Relaxed structures: In0.125Al0.3125Ga0.5625As0.375P0.625/AlAs on GaAs(001)

Each layer is strained to the substrate's lattice, and an alloy is one quasirandom cell.

Bulk In0.125Al0.3125Ga0.5625As0.375P0.625, strained in its (001) plane (5 Al, 6 As, 9 Ga, 2 In and 10 P atoms), relaxed in r2SCAN+rVV10:
32
Lattice="7.9917 0 0 0 7.9917 0 0 0 11.0079" pbc="T T T"
Al 4.013 7.97 0.616
Ga 4.009 4.014 0.691
Ga 7.985 4.06 0.729
Ga 7.982 7.923 0.666
P 2.026 4.012 2.02
P 5.97 4.024 2.037
As 2.018 7.98 2.04
As 5.979 7.968 2.067
Ga 2.016 2.062 3.384
Al 5.974 2.063 3.385
Ga 2.065 5.935 3.421
Ga 5.93 5.933 3.423
As 7.983 5.897 4.729
As 3.995 2.006 4.843
As 7.99 2.11 4.758
P 4.01 5.98 4.812
Ga 4.005 4.062 6.208
Al 4.009 7.92 6.207
In 7.97 7.98 6.242
Ga 7.978 4.024 6.254
P 2.008 4.104 7.512
P 5.978 4.014 7.591
P 2.103 7.871 7.592
P 5.877 7.979 7.681
In 2.06 2.018 8.931
Al 5.929 2.025 8.934
Ga 2.013 5.962 8.978
Al 5.976 5.97 8.977
P 0.001 5.975 10.298
P 3.995 5.961 10.32
P 4.095 2.024 10.406
As 7.901 2.012 10.375

A superlattice of the two layers (31 Al, 35 As, 15 Ga, 2 In and 13 P atoms), relaxed in r2SCAN:
96
Lattice="7.9917 0 0 0 7.9917 0 0 0 33.5513" pbc="T T T"
Al 3.994 0.004 0.621
Ga 0.003 4.007 0.712
Ga 3.991 3.994 0.662
Ga 0.001 7.983 0.651
As 5.98 0.007 2.042
P 2.025 4.003 2.019
P 5.964 3.995 2.002
As 2.01 7.99 2.052
Ga 2.018 2.064 3.396
Al 5.968 2.066 3.389
Ga 2.06 5.933 3.414
Ga 5.933 5.932 3.376
As 7.972 5.896 4.714
As 3.997 2.006 4.849
As 7.985 2.113 4.759
P 4.019 5.981 4.788
Ga 7.974 4.029 6.25
Ga 4.009 4.068 6.199
Al 4.011 7.916 6.2
In 7.965 7.978 6.236
P 2.01 4.105 7.502
P 5.976 4.015 7.588
P 2.105 7.868 7.585
P 5.873 7.977 7.68
In 2.063 2.019 8.927
Al 5.925 2.027 8.932
Ga 2.017 5.958 8.971
Al 5.972 5.968 8.974
P 0 5.973 10.282
P 3.996 5.954 10.321
P 4.097 2.031 10.412
As 7.899 2.012 10.367
Al 4.017 7.967 11.614
Ga 4.013 4.018 11.723
Ga 7.983 4.065 11.726
Ga 7.981 7.917 11.658
P 2.008 4.015 13.035
As 2.018 7.972 13.021
P 5.992 4.03 13.068
As 5.981 7.953 13.061
Ga 1.996 2.043 14.368
Al 6 2.042 14.377
Ga 2.048 5.949 14.43
Ga 5.947 5.945 14.464
As 0.002 2.011 15.796
As 3.998 2.011 15.788
As 0.011 5.98 15.815
P 3.988 5.974 15.822
Al 0.006 0.001 17.198
Al 0.008 3.993 17.227
Al 3.992 4.029 17.189
Al 3.992 7.954 17.157
As 2.01 4 18.628
As 5.986 4.001 18.618
As 2.01 7.986 18.604
As 5.984 7.986 18.595
Al 2.009 1.993 20.027
Al 5.986 1.993 20.021
Al 2 5.998 20.037
Al 5.994 5.998 20.032
As 0 1.995 21.436
As 3.999 1.995 21.453
As 0 5.997 21.451
As 3.998 5.997 21.454
Al 0 0.004 22.867
Al 3.998 0.001 22.872
Al 0 3.993 22.862
Al 3.997 3.996 22.868
As 1.998 0.002 24.286
As 5.996 0.002 24.287
As 1.998 3.995 24.285
As 5.996 3.995 24.286
Al 1.999 1.998 25.705
Al 5.994 1.998 25.706
Al 1.998 5.995 25.704
Al 5.994 5.995 25.704
As 0 1.996 27.122
As 3.996 1.996 27.125
As 0 5.997 27.122
As 3.996 5.997 27.126
Al 7.991 0.001 28.545
Al 0 3.997 28.534
Al 3.996 3.996 28.54
Al 3.996 0.002 28.552
As 1.993 0.003 29.97
As 5.998 0.003 29.973
As 1.994 3.996 29.951
As 5.998 3.996 29.954
Al 1.988 2.009 31.382
Al 6.003 2.01 31.387
Al 1.995 5.985 31.375
Al 5.995 5.985 31.378
As 0.003 2.016 32.816
As 3.992 2.008 32.778
As 0.001 5.978 32.798
As 3.992 5.986 32.783
